Relaxed structures from a DFT study of these cases:
- MoCl5 adsorbed on a full inhibitor layer of isopropanol (bound by iPrOH + OH* → C3H7O* + H2O; 3.6 per nm²) on amorphous Al2O3 with 7.2 OH per nm²
- the reaction [C3H7O]* + MoCl5 → Cl* + [C3H7O]MoCl4 at a full inhibitor layer of isopropanol (bound by iPrOH + OH* → C3H7O* + H2O; 3.6 per nm²) on amorphous Al2O3 with 7.2 OH per nm²
- the reaction O-H* + MoCl5 → O-MoCl4* + HCl at a full inhibitor layer of isopropanol (bound by iPrOH + OH* → C3H7O* + H2O; 3.6 per nm²) on amorphous Al2O3 with 7.2 OH per nm²
- the reaction MoCl5 → MoCl4* + Cl* at a full inhibitor layer of isopropanol (bound by iPrOH + OH* → C3H7O* + H2O; 3.6 per nm²) on amorphous Al2O3 with 7.2 OH per nm²
- MoCl5 adsorbed on a full inhibitor layer of isopropanol (bound by iPrOH + OH* → C3H7O* + H2O; 3.6 per nm²), less one molecule per cell, on amorphous Al2O3 with 7.2 OH per nm²
- the reaction MoCl5 → MoCl4* + Cl* at a full inhibitor layer of isopropanol (bound by iPrOH + OH* → C3H7O* + H2O; 3.6 per nm²), less one molecule per cell, on amorphous Al2O3 with 7.2 OH per nm²
- the reaction [C3H7O]* + MoCl5 → Cl* + [C3H7O]MoCl4 at a full inhibitor layer of isopropanol (bound by iPrOH + OH* → C3H7O* + H2O; 3.6 per nm²), less one molecule per cell, on amorphous Al2O3 with 7.2 OH per nm²
- the reaction O-H* + MoCl5 → O-MoCl4* + HCl at a full inhibitor layer of isopropanol (bound by iPrOH + OH* → C3H7O* + H2O; 3.6 per nm²), less one molecule per cell, on amorphous Al2O3 with 7.2 OH per nm²

They can include metastable forms and reference structures, such as a clean host or a free molecule. Learned potentials proposed many of the starting structures, and made any amorphous part.

A slab (Al36C9H32O61), relaxed in r2SCAN+rVV10 with the first 52 atoms held:
138
Lattice="10.3634 0 0 -0.0736 10.699 0 0 0 27.5" pbc="T T F"
H 0.559 4.656 6
H 9.607 0.713 6.199
H 5.632 10.403 6.731
O 0.467 5.129 6.829
O 9.748 10.666 6.761
H 9.216 6.821 7.071
O 5.081 10.394 7.52
H 5.85 3.325 7.611
H 1.074 0.032 7.696
O 8.667 6.339 7.703
O 9.895 2.857 7.856
O 7.309 9.059 7.923
O 7.394 1.112 8.008
O 5.21 2.731 8.013
O 2.407 3.369 8.13
Al 9.449 4.684 8.081
Al 1.776 5.05 8.104
O 2.843 6.349 8.106
Al 8.641 10.293 8.097
O 1.708 0.529 8.281
Al 1.059 2.227 8.485
Al 5.694 1.061 8.626
O 7.882 4.029 8.639
O 9.609 8.793 8.656
Al 8.473 2.212 8.85
Al 5.698 9.097 8.78
Al 8.071 7.672 8.858
O 3.776 9.044 9.201
Al 3.864 3.176 9.336
O 0.419 4.942 9.326
O 9.387 0.712 9.424
Al 3.141 7.388 9.432
O 4.031 1.361 9.509
O 6.329 7.542 9.528
Al 2.936 10.63 9.5
O 5.972 10.427 9.972
Al 6.879 4.149 10.114
O 0.801 2.328 10.245
O 5.134 4.168 10.174
Al 10.305 8.272 10.16
O 1.593 7.613 10.329
O 9.011 7.104 10.36
O 7.605 2.534 10.503
O 2.728 4.054 10.619
Al 0.226 0.58 10.739
O 4.096 6.629 10.674
Al 0.954 4.024 10.781
O 1.936 10.629 10.955
O 7.274 5.504 11.122
Al 5.875 6.843 11.183
O 9.971 9.604 11.252
Al 4.009 4.947 11.604
Al 5.886 10.121 11.641
Al 8.894 5.932 11.704
O 10.056 4.544 11.957
Al 8.013 1.818 12.089
Al 1.985 7.266 12.081
O 9.742 1.329 12.211
O 6.375 8.448 12.192
O 4.386 10.531 12.497
O 6.886 0.553 12.578
O 2.475 5.649 12.565
O 5.234 5.973 12.62
O 0.262 7.415 12.66
Al 2.55 10.397 12.689
O 4.517 3.567 12.756
Al 10.096 9.119 12.898
O 2.723 8.536 13.06
O 7.634 3.121 13.186
O 2.304 1.426 13.316
O 8.612 5.919 13.518
O 0.87 10.228 13.543
Al 0.392 1.211 13.712
Al 3.493 2.586 13.814
Al 6.009 3.334 13.775
Al 9.677 4.354 13.819
Al 7.065 8.502 13.872
Al 5.347 0.233 14.04
O 8.817 8.611 13.966
O 0.309 2.914 14.346
Al 2.27 5.353 14.309
Al 5.125 6.146 14.323
O 5.068 1.912 14.484
O 0.55 5.513 14.536
Al 9.954 7.034 14.464
H 1.25 3.247 14.664
O 2.636 3.739 14.785
O 6.489 7.144 14.809
O 6.621 9.984 14.783
O 9.378 0.935 14.923
O 6.04 4.716 14.909
O 3.486 6.575 14.867
Al 2.845 8.341 14.929
O 3.884 9.99 14.899
Al 7.636 5.622 15.096
O 0.976 8.045 15.181
O 8.651 4.129 15.356
Al 8.034 10.655 15.66
Al 9.124 2.495 15.883
O 8.852 6.728 15.949
H 3.887 10.062 15.872
H 0.763 8.485 16.013
O 7.567 1.53 16.415
H 8.57 7.57 16.36
O 3.044 8.618 16.678
O 8.512 9.42 16.789
H 4.941 1.122 16.999
H 1.233 4.631 16.988
H 5.836 3.462 17.153
O 10.081 2.44 17.303
H 2.235 6.827 17.305
H 4.708 6.683 17.4
H 5.857 10.428 17.516
H 8.959 9.683 17.596
C 5.675 0.771 17.728
C 6.898 1.669 17.693
C 2.816 7.677 17.7
C 6.536 3.121 17.919
H 2.131 3.386 17.869
H 7.425 3.757 17.893
C 1.321 4.116 17.946
C 4.143 7.137 18.217
C 0.012 3.416 18.275
H 9.584 4.187 18.29
H 1.043 8.68 18.436
H 7.615 1.35 18.46
H 4.74 7.953 18.632
H 5.214 0.805 18.716
H 1.577 4.852 18.712
C 2.007 8.325 18.814
H 6.069 3.24 18.899
H 3.992 6.382 18.992
H 2.548 9.186 19.212
H 0.835 1.979 19.646
C 0.059 2.749 19.64
H 1.814 7.623 19.629
H 9.466 2.272 19.867
H 0.278 3.473 20.428

A slab (Al36C9Cl5H32MoO61, net moment 1 μB), relaxed in r2SCAN+rVV10 with the first 52 atoms held:
144
Lattice="10.3634 0 0 -0.0736 10.699 0 0 0 30" pbc="T T F"
H 0.559 4.656 6
H 9.607 0.713 6.199
H 5.632 10.403 6.731
O 0.467 5.129 6.829
O 9.748 10.666 6.761
H 9.216 6.821 7.071
O 5.081 10.394 7.52
H 5.85 3.325 7.611
H 1.074 0.032 7.696
O 8.667 6.339 7.703
O 9.895 2.857 7.856
O 7.309 9.059 7.923
O 7.394 1.112 8.008
O 5.21 2.731 8.013
O 2.407 3.369 8.13
Al 9.449 4.684 8.081
Al 1.776 5.05 8.104
O 2.843 6.349 8.106
Al 8.641 10.293 8.097
O 1.708 0.529 8.281
Al 1.059 2.227 8.485
Al 5.694 1.061 8.626
O 7.882 4.029 8.639
O 9.609 8.793 8.656
Al 8.473 2.212 8.85
Al 5.698 9.097 8.78
Al 8.071 7.672 8.858
O 3.776 9.044 9.201
Al 3.864 3.176 9.336
O 0.419 4.942 9.326
O 9.387 0.712 9.424
Al 3.141 7.388 9.432
O 4.031 1.361 9.509
O 6.329 7.542 9.528
Al 2.936 10.63 9.5
O 5.972 10.427 9.972
Al 6.879 4.149 10.114
O 0.801 2.328 10.245
O 5.134 4.168 10.174
Al 10.305 8.272 10.16
O 1.593 7.613 10.329
O 9.011 7.104 10.36
O 7.605 2.534 10.503
O 2.728 4.054 10.619
Al 0.226 0.58 10.739
O 4.096 6.629 10.674
Al 0.954 4.024 10.781
O 1.936 10.629 10.955
O 7.274 5.504 11.122
Al 5.875 6.843 11.183
O 9.971 9.604 11.252
Al 4.009 4.947 11.604
Al 5.877 10.122 11.639
Al 8.896 5.926 11.708
O 10.072 4.55 11.966
Al 8.007 1.809 12.092
Al 1.992 7.277 12.081
O 9.731 1.32 12.194
O 6.365 8.45 12.189
O 4.379 10.552 12.488
O 6.88 0.544 12.582
O 2.478 5.655 12.571
O 5.233 5.976 12.618
O 0.28 7.431 12.679
Al 2.544 10.394 12.693
O 4.51 3.588 12.773
Al 10.095 9.135 12.902
O 2.74 8.534 13.066
O 7.622 3.095 13.209
O 2.277 1.444 13.273
O 8.627 5.918 13.52
O 0.879 10.237 13.539
Al 0.366 1.224 13.706
Al 3.511 2.533 13.744
Al 6.01 3.341 13.797
Al 9.709 4.353 13.845
Al 7.068 8.512 13.863
Al 5.346 0.229 14.042
O 8.818 8.608 13.96
Al 2.26 5.407 14.31
Al 5.135 6.162 14.32
O 0.171 2.867 14.406
O 5.057 1.914 14.474
Al 9.959 7.05 14.47
O 0.558 5.522 14.565
O 2.589 3.71 14.71
O 6.497 7.153 14.797
O 6.602 9.974 14.793
O 9.353 0.828 14.886
H 1.665 3.336 14.867
O 6.033 4.731 14.906
O 3.495 6.572 14.873
Al 2.858 8.358 14.944
O 3.843 10.046 14.873
Al 7.637 5.639 15.097
O 1 8.046 15.206
O 8.635 4.161 15.385
Al 9.138 2.481 15.692
Al 8.012 10.63 15.689
O 8.849 6.754 15.945
H 3.831 10.103 15.852
H 0.822 8.417 16.079
O 7.616 1.553 16.389
H 8.57 7.603 16.351
O 3.11 8.671 16.67
O 8.476 9.385 16.815
H 5.631 3.298 17.001
H 5.042 0.884 17.095
H 4.868 6.692 17.228
Cl 10.267 2.308 17.608
Cl 2.899 4.341 17.631
H 2.45 6.955 17.604
H 8.941 9.635 17.616
H 6.155 10.365 17.647
C 6.936 1.725 17.67
H 7.173 3.868 17.67
C 5.849 0.679 17.803
C 6.38 3.125 17.773
C 3.107 7.818 17.797
H 9.286 5.031 17.975
C 4.51 7.291 18.068
H 5.194 8.133 18.215
H 0.101 7.163 18.303
H 7.696 1.568 18.444
H 5.901 3.265 18.744
H 5.419 0.723 18.804
H 8.767 7.345 18.789
H 1.602 9.02 18.787
Cl 2.67 1.445 18.991
C 9.519 5.358 18.995
H 4.523 6.658 18.957
C 9.714 6.859 19.032
C 2.575 8.573 19.003
O 0.423 4.759 19.307
H 3.254 9.386 19.272
Mo 1.649 3.459 19.425
H 7.53 5.299 19.768
H 2.473 7.908 19.864
H 8.41 3.77 19.955
C 8.501 4.854 19.996
H 10.031 7.179 20.026
Cl 3.126 4.316 20.909
H 8.789 5.14 21.008
Cl 0.439 2.372 21.104
